Relaxed structures from a DFT study of B on Ge's site at the perfect screw dislocation in Ge (Fd-3m)

They can include metastable forms and reference structures, such as a clean host or a free molecule. Learned potentials proposed many of the starting structures, and made any amorphous part.

The defect in the dipole's cell (BGe575), relaxed in r2SCAN:
576
Lattice="21.2816 -19.7002 2.0054 20.7081 19.7002 -2.014 0 0 16.0607" pbc="T T T"
Ge 30.174 10.246 -1.007
Ge 27.839 9.471 -0.78
Ge 13.859 6.927 -0.67
Ge 13.857 9.392 -0.744
Ge 25.524 6.189 -0.568
Ge 16.181 10.212 -0.59
Ge 23.173 10.283 -0.573
Ge 16.179 12.673 -0.56
Ge 25.485 13.587 -0.612
Ge 18.551 6.14 -0.493
Ge 20.866 6.981 -0.483
Ge 20.854 9.443 -0.529
Ge 23.163 12.746 -0.521
Ge 18.493 13.507 -0.479
Ge 18.445 15.966 -0.357
Ge 18.586 3.681 -0.345
Ge 20.759 16.818 -0.325
Ge 20.71 19.274 -0.06
Ge 14.188 -0.472 0.049
Ge 16.446 0.382 -0.032
Ge 40.8 0.396 -0.003
Ge 5.833 0.471 0.083
Ge 30.088 0.506 0.277
Ge 25.789 -3.664 0.405
Ge 14.115 -2.937 0.376
Ge 5.712 2.921 0.373
Ge 36.068 3.612 0.396
Ge 28.12 -2.824 0.541
Ge 33.759 2.737 0.52
Ge 8.044 3.674 0.629
Ge 11.825 -6.297 0.747
Ge 11.834 -3.876 0.668
Ge 8.045 6.154 0.732
Ge 30.47 -6.96 0.866
Ge 31.354 6.962 0.874
Ge 31.359 9.425 0.948
Ge 10.358 9.426 1.008
Ge 9.471 -6.991 1.081
Ge 10.358 6.959 1.09
Ge 32.789 -6.16 1.219
Ge 29.002 6.261 1.206
Ge 12.694 10.201 1.234
Ge 32.768 -3.684 1.253
Ge 28.997 3.837 1.281
Ge 26.677 10.283 1.28
Ge 26.672 12.754 1.343
Ge 7.06 -2.776 1.436
Ge 12.749 2.804 1.402
Ge 15.043 6.12 1.389
Ge 17.355 9.405 1.434
Ge 24.348 9.469 1.417
Ge 15.009 13.482 1.441
Ge 15.066 3.655 1.546
Ge 22.041 6.167 1.532
Ge 17.366 6.945 1.487
Ge 24.358 7.007 1.451
Ge 19.674 10.244 1.477
Ge 19.663 12.704 1.523
Ge 21.977 13.544 1.512
Ge 4.744 -3.643 1.559
Ge 35.099 -2.956 1.57
Ge 26.714 2.912 1.583
Ge 10.752 -0.566 1.675
Ge 19.761 2.858 1.699
Ge 22.069 3.705 1.674
Ge 21.936 16.003 1.654
Ge 34.976 -0.504 1.867
Ge 26.642 0.448 1.913
Ge 17.541 -0.449 2.037
Ge 24.384 -0.401 1.994
Ge 2.284 0.435 1.984
Ge 12.968 0.374 1.963
Ge 19.845 0.402 1.983
Ge 37.293 0.362 1.979
Ge 6.97 -0.34 2.113
Ge 20.034 -16.847 2.273
Ge 22.339 -15.988 2.294
Ge 22.255 -3.698 2.302
Ge 17.599 -2.909 2.282
Ge 24.566 -2.847 2.342
Ge 22.32 -13.528 2.435
Ge 19.959 -7 2.443
Ge 15.289 -3.754 2.385
Ge 37.253 2.813 2.353
Ge 4.54 3.74 2.386
Ge 17.655 -12.771 2.476
Ge 24.634 -12.685 2.511
Ge 17.65 -10.307 2.53
Ge 24.637 -10.223 2.547
Ge 19.967 -9.462 2.486
Ge 15.301 -6.213 2.526
Ge 22.275 -6.157 2.453
Ge 15.336 -13.617 2.568
Ge 26.964 -6.92 2.623
Ge 10.622 -2.893 2.614
Ge 12.986 -9.501 2.735
Ge 26.954 -9.378 2.688
Ge 12.988 -7.049 2.741
Ge 29.324 -3.653 2.697
Ge 32.55 3.629 2.653
Ge 29.303 -6.126 2.815
Ge 9.198 3.01 2.762
Ge 32.546 6.1 2.801
Ge 30.109 0.578 2.922
Ge 9.099 0.599 3.047
Ge 30.176 10.26 3.014
Ge 33.975 -7.047 3.231
Ge 8.297 -6.133 3.16
Ge 30.201 2.989 3.207
Ge 11.546 6.12 3.169
Ge 8.31 -3.657 3.281
Ge 31.64 -2.901 3.326
Ge 11.549 3.648 3.314
Ge 27.85 7.007 3.279
Ge 13.859 9.404 3.297
Ge 27.846 9.47 3.266
Ge 13.869 6.938 3.362
Ge 16.186 10.215 3.428
Ge 23.169 10.275 3.44
Ge 25.48 13.574 3.391
Ge 18.542 6.133 3.519
Ge 25.525 6.195 3.456
Ge 20.86 6.975 3.528
Ge 20.849 9.437 3.483
Ge 16.176 12.675 3.462
Ge 23.16 12.737 3.492
Ge 18.491 13.514 3.539
Ge 36.274 -3.759 3.579
Ge 3.534 -2.84 3.624
Ge 16.257 2.829 3.616
Ge 25.547 3.735 3.587
Ge 38.58 -2.917 3.688
Ge 23.241 2.89 3.704
Ge 18.573 3.671 3.666
Ge 18.464 15.975 3.68
Ge 20.769 16.824 3.702
Ge 38.53 -0.458 3.932
Ge 27.98 -0.349 3.865
Ge 3.374 -0.394 3.983
Ge 21.01 -0.421 4.022
Ge 16.307 0.378 3.99
Ge 23.295 0.434 3.991
Ge 33.969 0.362 4.006
Ge 40.83 0.398 3.986
Ge 20.69 19.279 3.986
Ge 13.987 -0.486 4.099
Ge 5.632 0.459 4.064
Ge 23.517 -16.81 4.275
Ge 18.857 -16.034 4.316
Ge 18.775 -3.729 4.305
Ge 21.086 -2.878 4.281
Ge 31.758 -0.585 4.297
Ge 18.793 -6.19 4.444
Ge 25.757 -3.64 4.426
Ge 14.111 -2.936 4.389
Ge 5.709 2.923 4.39
Ge 36.066 3.638 4.425
Ge 18.833 -13.571 4.463
Ge 25.807 -13.502 4.522
Ge 21.149 -12.723 4.453
Ge 21.144 -10.26 4.497
Ge 23.463 -9.416 4.539
Ge 16.478 -7.03 4.52
Ge 23.46 -6.952 4.487
Ge 28.075 -2.782 4.548
Ge 14.166 -12.794 4.624
Ge 16.481 -9.492 4.554
Ge 25.782 -6.109 4.586
Ge 11.777 -3.689 4.644
Ge 33.749 2.79 4.568
Ge 28.127 -12.683 4.696
Ge 14.166 -10.337 4.692
Ge 28.131 -10.226 4.712
Ge 11.781 -6.169 4.748
Ge 7.988 3.863 4.684
Ge 8 6.283 4.764
Ge 30.469 -6.982 4.897
Ge 31.36 6.944 4.879
Ge 30.459 -9.443 4.967
Ge 10.363 9.435 5.029
Ge 31.357 9.412 4.958
Ge 9.465 -6.972 5.107
Ge 10.354 6.974 5.1
Ge 32.824 -6.294 5.229
Ge 29.045 6.14 5.238
Ge 32.828 -3.874 5.309
Ge 29.051 3.66 5.342
Ge 12.691 10.219 5.283
Ge 26.66 10.306 5.294
Ge 7.066 -2.818 5.418
Ge 15.042 6.106 5.415
Ge 24.342 9.468 5.433
Ge 26.656 12.765 5.362
Ge 12.76 2.765 5.451
Ge 22.033 6.17 5.546
Ge 17.366 6.938 5.505
Ge 24.349 7.007 5.468
Ge 17.357 9.401 5.452
Ge 19.676 10.242 5.493
Ge 19.667 12.705 5.538
Ge 15.012 13.484 5.467
Ge 21.984 13.548 5.526
Ge 4.745 -3.664 5.561
Ge 35.109 -2.944 5.593
Ge 26.717 2.913 5.602
Ge 15.074 3.634 5.572
Ge 9.067 0.553 5.691
Ge 19.753 2.859 5.709
Ge 22.061 3.71 5.685
Ge 21.946 16.01 5.677
Ge 35.185 -0.481 5.924
Ge 26.846 0.463 5.897
Ge 17.536 -0.453 6.001
Ge 6.851 -0.388 5.979
Ge 24.524 -0.392 6.004
Ge 19.821 0.402 5.97
Ge 37.442 0.37 6.003
Ge 12.85 0.328 6.129
Ge 2.282 0.435 6.053
Ge 20.045 -16.847 6.284
Ge 22.349 -15.996 6.306
Ge 22.264 -3.686 6.329
Ge 17.591 -2.91 6.284
Ge 22.328 -13.534 6.448
Ge 15.284 -3.759 6.401
Ge 24.582 -2.838 6.386
Ge 37.277 2.815 6.359
Ge 4.539 3.742 6.4
Ge 17.659 -12.758 6.496
Ge 24.642 -12.69 6.526
Ge 17.654 -10.296 6.548
Ge 19.972 -9.453 6.506
Ge 19.966 -6.992 6.462
Ge 15.301 -6.219 6.532
Ge 22.284 -6.148 6.472
Ge 15.341 -13.6 6.596
Ge 24.637 -10.23 6.562
Ge 26.959 -6.947 6.634
Ge 9.198 2.879 6.631
Ge 12.98 -9.501 6.719
Ge 26.962 -9.413 6.697
Ge 12.979 -7.039 6.705
Ge 29.284 -3.659 6.693
Ge 32.512 3.63 6.706
Ge 29.283 -6.131 6.833
Ge 10.623 -3.021 6.776
Ge 32.526 6.105 6.827
Ge 31.725 -0.627 6.941
Ge 30.174 10.246 7.024
Ge 10.721 -0.611 7.062
Ge 8.276 -6.13 7.185
Ge 11.526 6.118 7.179
Ge 27.84 7.018 7.248
Ge 33.97 -7.025 7.306
Ge 8.271 -3.659 7.329
Ge 31.634 -3.033 7.262
Ge 11.509 3.642 7.298
Ge 13.856 9.396 7.324
Ge 27.839 9.471 7.252
Ge 30.203 2.864 7.373
Ge 13.858 6.929 7.378
Ge 16.183 10.21 7.444
Ge 25.485 13.586 7.419
Ge 18.551 6.14 7.538
Ge 25.524 6.189 7.463
Ge 20.867 6.981 7.547
Ge 20.854 9.443 7.502
Ge 23.173 10.283 7.457
Ge 16.179 12.669 7.481
Ge 23.163 12.746 7.511
Ge 36.271 -3.759 7.6
Ge 3.555 -2.843 7.637
Ge 16.279 2.83 7.643
Ge 25.541 3.73 7.606
Ge 18.492 13.508 7.555
Ge 38.574 -2.914 7.716
Ge 23.231 2.89 7.71
Ge 18.586 3.681 7.686
Ge 18.444 15.967 7.708
Ge 20.758 16.82 7.721
Ge 33.851 0.311 7.879
Ge 38.527 -0.46 8.004
Ge 3.514 -0.393 8.007
Ge 20.986 -0.421 8.01
Ge 27.865 -0.404 8.033
Ge 16.446 0.382 7.998
Ge 23.289 0.431 7.957
Ge 40.808 0.401 8.031
Ge 20.71 19.277 7.977
Ge 14.188 -0.472 8.079
Ge 5.832 0.473 8.114
Ge 23.514 -16.806 8.302
Ge 18.871 -16.024 8.327
Ge 18.76 -3.724 8.316
Ge 21.068 -2.876 8.293
Ge 30.078 0.539 8.315
Ge 14.115 -2.938 8.405
Ge 5.713 2.923 8.404
Ge 36.073 3.618 8.427
Ge 18.842 -13.565 8.475
Ge 25.811 -13.498 8.547
Ge 21.155 -12.72 8.464
Ge 21.149 -10.259 8.511
Ge 16.468 -7.03 8.537
Ge 23.462 -6.955 8.504
Ge 18.784 -6.186 8.458
Ge 25.788 -3.657 8.458
Ge 14.15 -12.78 8.644
Ge 16.474 -9.491 8.571
Ge 23.466 -9.416 8.554
Ge 25.783 -6.12 8.601
Ge 28.123 -2.825 8.634
Ge 33.761 2.747 8.551
Ge 14.147 -10.31 8.706
Ge 11.834 -3.876 8.697
Ge 8.044 3.678 8.66
Ge 28.123 -12.659 8.763
Ge 28.13 -10.205 8.759
Ge 11.826 -6.297 8.777
Ge 8.046 6.159 8.764
Ge 30.471 -6.961 8.917
Ge 31.354 6.962 8.906
Ge 30.465 -9.428 8.986
Ge 10.361 9.435 9.046
Ge 31.359 9.425 8.979
Ge 9.471 -6.991 9.111
Ge 10.359 6.966 9.123
Ge 29.002 6.262 9.243
Ge 32.788 -6.162 9.272
Ge 28.996 3.84 9.325
Ge 12.68 10.248 9.29
Ge 26.678 10.283 9.311
Ge 32.763 -3.691 9.439
Ge 12.75 2.803 9.434
Ge 15.045 6.116 9.427
Ge 24.349 9.469 9.447
Ge 26.673 12.754 9.373
Ge 7.06 -2.776 9.466
Ge 17.367 6.945 9.519
Ge 24.359 7.007 9.482
Ge 17.357 9.406 9.469
Ge 19.675 10.243 9.509
Ge 14.999 13.487 9.469
Ge 21.976 13.544 9.543
Ge 4.745 -3.644 9.59
Ge 35.102 -2.954 9.617
Ge 26.713 2.91 9.615
Ge 15.068 3.651 9.579
Ge 22.042 6.167 9.563
Ge 19.662 12.703 9.556
Ge 10.752 -0.566 9.705
Ge 19.761 2.858 9.73
Ge 22.069 3.705 9.705
Ge 21.941 16.003 9.691
Ge 34.979 -0.503 9.914
Ge 26.645 0.445 9.946
Ge 24.384 -0.401 10.026
Ge 2.285 0.439 10.017
Ge 12.969 0.373 9.994
Ge 19.844 0.402 10.013
Ge 37.295 0.366 10.014
Ge 17.541 -0.451 10.067
Ge 6.971 -0.339 10.144
Ge 20.039 -16.842 10.304
Ge 22.344 -15.984 10.326
Ge 22.244 -3.698 10.335
Ge 17.597 -2.91 10.311
Ge 15.288 -3.754 10.415
Ge 24.551 -2.847 10.382
Ge 37.256 2.815 10.384
Ge 4.544 3.749 10.417
Ge 22.323 -13.524 10.466
Ge 17.656 -12.768 10.507
Ge 24.637 -12.681 10.542
Ge 19.967 -9.461 10.517
Ge 19.959 -7 10.473
Ge 22.274 -6.157 10.484
Ge 15.337 -13.613 10.599
Ge 17.65 -10.305 10.561
Ge 24.641 -10.219 10.579
Ge 15.301 -6.214 10.556
Ge 10.623 -2.893 10.644
Ge 26.958 -9.371 10.721
Ge 26.969 -6.914 10.655
Ge 32.551 3.626 10.687
Ge 12.986 -9.502 10.766
Ge 12.988 -7.049 10.772
Ge 29.426 -3.657 10.791
Ge 9.198 3.011 10.793
Ge 32.546 6.097 10.832
Ge 29.307 -6.121 10.869
Ge 30.126 0.547 10.959
Ge 30.176 10.26 11.045
Ge 9.1 0.601 11.076
Ge 8.298 -6.133 11.19
Ge 30.207 2.964 11.24
Ge 11.546 6.122 11.2
Ge 33.944 -6.984 11.327
Ge 8.312 -3.657 11.311
Ge 11.55 3.649 11.344
Ge 27.849 7.009 11.314
Ge 13.856 9.413 11.327
Ge 27.846 9.472 11.298
Ge 13.868 6.945 11.392
Ge 25.481 13.574 11.421
Ge 25.525 6.195 11.487
Ge 20.851 9.436 11.514
Ge 16.183 10.222 11.459
Ge 23.17 10.274 11.47
Ge 16.166 12.682 11.493
Ge 23.161 12.736 11.522
Ge 31.786 -3.025 11.641
Ge 16.26 2.823 11.646
Ge 25.547 3.735 11.618
Ge 18.543 6.133 11.55
Ge 20.861 6.974 11.558
Ge 18.484 13.514 11.57
Ge 36.217 -3.762 11.656
Ge 38.536 -2.92 11.741
Ge 3.538 -2.839 11.658
Ge 23.24 2.891 11.736
Ge 18.574 3.671 11.697
Ge 18.455 15.976 11.711
Ge 20.762 16.823 11.733
Ge 27.984 -0.363 11.894
Ge 38.521 -0.463 11.97
Ge 3.376 -0.393 12.014
Ge 16.308 0.374 12.02
Ge 23.294 0.435 12.021
Ge 40.822 0.395 12.02
Ge 20.688 19.278 12.017
Ge 13.988 -0.487 12.129
Ge 21.01 -0.421 12.052
Ge 33.964 0.356 12.053
Ge 5.634 0.461 12.095
Ge 23.521 -16.805 12.307
Ge 18.859 -16.033 12.347
Ge 18.77 -3.73 12.336
Ge 21.078 -2.878 12.313
Ge 31.769 -0.619 12.347
Ge 25.76 -3.642 12.45
Ge 14.111 -2.937 12.42
Ge 5.711 2.926 12.42
Ge 18.834 -13.57 12.493
Ge 21.149 -12.722 12.483
Ge 21.144 -10.259 12.527
Ge 23.459 -6.953 12.517
Ge 18.792 -6.19 12.474
Ge 36.066 3.637 12.455
Ge 25.816 -13.49 12.553
Ge 16.48 -9.493 12.585
Ge 23.463 -9.416 12.57
Ge 16.477 -7.03 12.551
Ge 25.779 -6.11 12.615
Ge 28.082 -2.796 12.578
Ge 33.754 2.785 12.598
Ge 14.166 -12.795 12.656
Ge 28.138 -12.662 12.727
Ge 14.165 -10.338 12.723
Ge 28.154 -10.197 12.744
Ge 11.778 -3.689 12.674
Ge 7.989 3.867 12.713
Ge 11.781 -6.17 12.779
Ge 8.003 6.288 12.793
Ge 30.531 -6.918 12.932
Ge 31.36 6.941 12.91
Ge 30.486 -9.392 12.999
Ge 31.357 9.41 12.988
Ge 9.465 -6.972 13.138
Ge 10.355 6.983 13.128
Ge 10.368 9.446 13.052
Ge 32.825 -5.971 13.265
Ge 29.047 6.132 13.268
Ge 12.682 10.266 13.29
Ge 26.659 10.309 13.325
B 32.834 -3.868 13.365
Ge 7.07 -2.817 13.447
Ge 29.057 3.648 13.371
Ge 15.044 6.099 13.437
Ge 26.656 12.766 13.392
Ge 12.761 2.764 13.481
Ge 17.366 6.939 13.534
Ge 24.349 7.007 13.498
Ge 17.357 9.403 13.479
Ge 24.343 9.468 13.464
Ge 19.677 10.241 13.522
Ge 14.998 13.493 13.498
Ge 4.751 -3.664 13.59
Ge 34.835 -3.063 13.597
Ge 26.719 2.911 13.63
Ge 15.076 3.629 13.599
Ge 22.033 6.17 13.576
Ge 19.666 12.704 13.564
Ge 21.984 13.547 13.554
Ge 9.068 0.554 13.719
Ge 19.753 2.859 13.74
Ge 22.06 3.71 13.716
Ge 21.951 16.009 13.699
Ge 26.846 0.461 13.92
Ge 35.143 -0.578 13.951
Ge 17.536 -0.454 14.032
Ge 6.853 -0.387 14.008
Ge 24.524 -0.393 14.032
Ge 37.395 0.326 14.034
Ge 19.821 0.402 14.001
Ge 2.281 0.434 14.084
Ge 12.851 0.328 14.159
Ge 20.041 -16.851 14.316
Ge 22.346 -15.997 14.337
Ge 17.589 -2.911 14.317
Ge 15.283 -3.76 14.433
Ge 22.261 -3.687 14.356
Ge 24.578 -2.841 14.406
Ge 37.256 2.783 14.388
Ge 4.538 3.741 14.43
Ge 22.327 -13.536 14.478
Ge 17.658 -12.759 14.526
Ge 19.971 -9.454 14.536
Ge 19.965 -6.993 14.493
Ge 22.282 -6.149 14.502
Ge 15.342 -13.602 14.627
Ge 24.641 -12.69 14.557
Ge 17.653 -10.297 14.579
Ge 24.638 -10.231 14.591
Ge 15.3 -6.22 14.563
Ge 12.979 -9.502 14.75
Ge 26.962 -9.412 14.726
Ge 12.978 -7.039 14.736
Ge 26.957 -6.949 14.662
Ge 29.337 -3.656 14.689
Ge 9.198 2.88 14.659
Ge 32.516 3.624 14.732
Ge 29.276 -6.125 14.847
Ge 10.624 -3.02 14.807
Ge 32.526 6.101 14.857
Ge 31.769 -3.125 15.032
Ge 31.734 -0.674 14.96
Ge 10.721 -0.61 15.092
Ge 8.277 -6.129 15.216
Ge 11.526 6.118 15.203
Ge 33.947 -6.965 15.275
Ge 11.509 3.643 15.326
Ge 27.84 7.018 15.274
Ge 8.272 -3.658 15.359
Ge 30.213 2.841 15.399
Ge 36.205 -3.75 15.572
Ge 25.541 3.73 15.634
Ge 38.529 -2.919 15.725
Ge 3.559 -2.843 15.663
Ge 16.279 2.83 15.672
Ge 23.231 2.89 15.74
Ge 33.843 0.301 15.894
Ge 38.519 -0.467 16.028
Ge 3.515 -0.394 16.035
Ge 20.986 -0.421 16.04
Ge 23.289 0.431 15.985
Ge 27.858 -0.398 16.059
Ge 23.513 -16.807 16.332
Ge 18.761 -3.724 16.347
Ge 21.07 -2.877 16.323
Ge 18.853 -16.044 16.357
Ge 18.834 -13.579 16.505
Ge 21.148 -12.729 16.493
Ge 21.145 -10.266 16.54
Ge 23.458 -6.96 16.533
Ge 18.783 -6.186 16.489
Ge 25.81 -13.499 16.576
Ge 16.474 -9.492 16.601
Ge 23.462 -9.421 16.582
Ge 16.467 -7.03 16.568
Ge 25.78 -6.126 16.627
Ge 14.149 -12.782 16.674
Ge 14.147 -10.312 16.737
Ge 28.123 -12.66 16.793
Ge 28.13 -10.207 16.787
Ge 30.465 -9.428 17.01
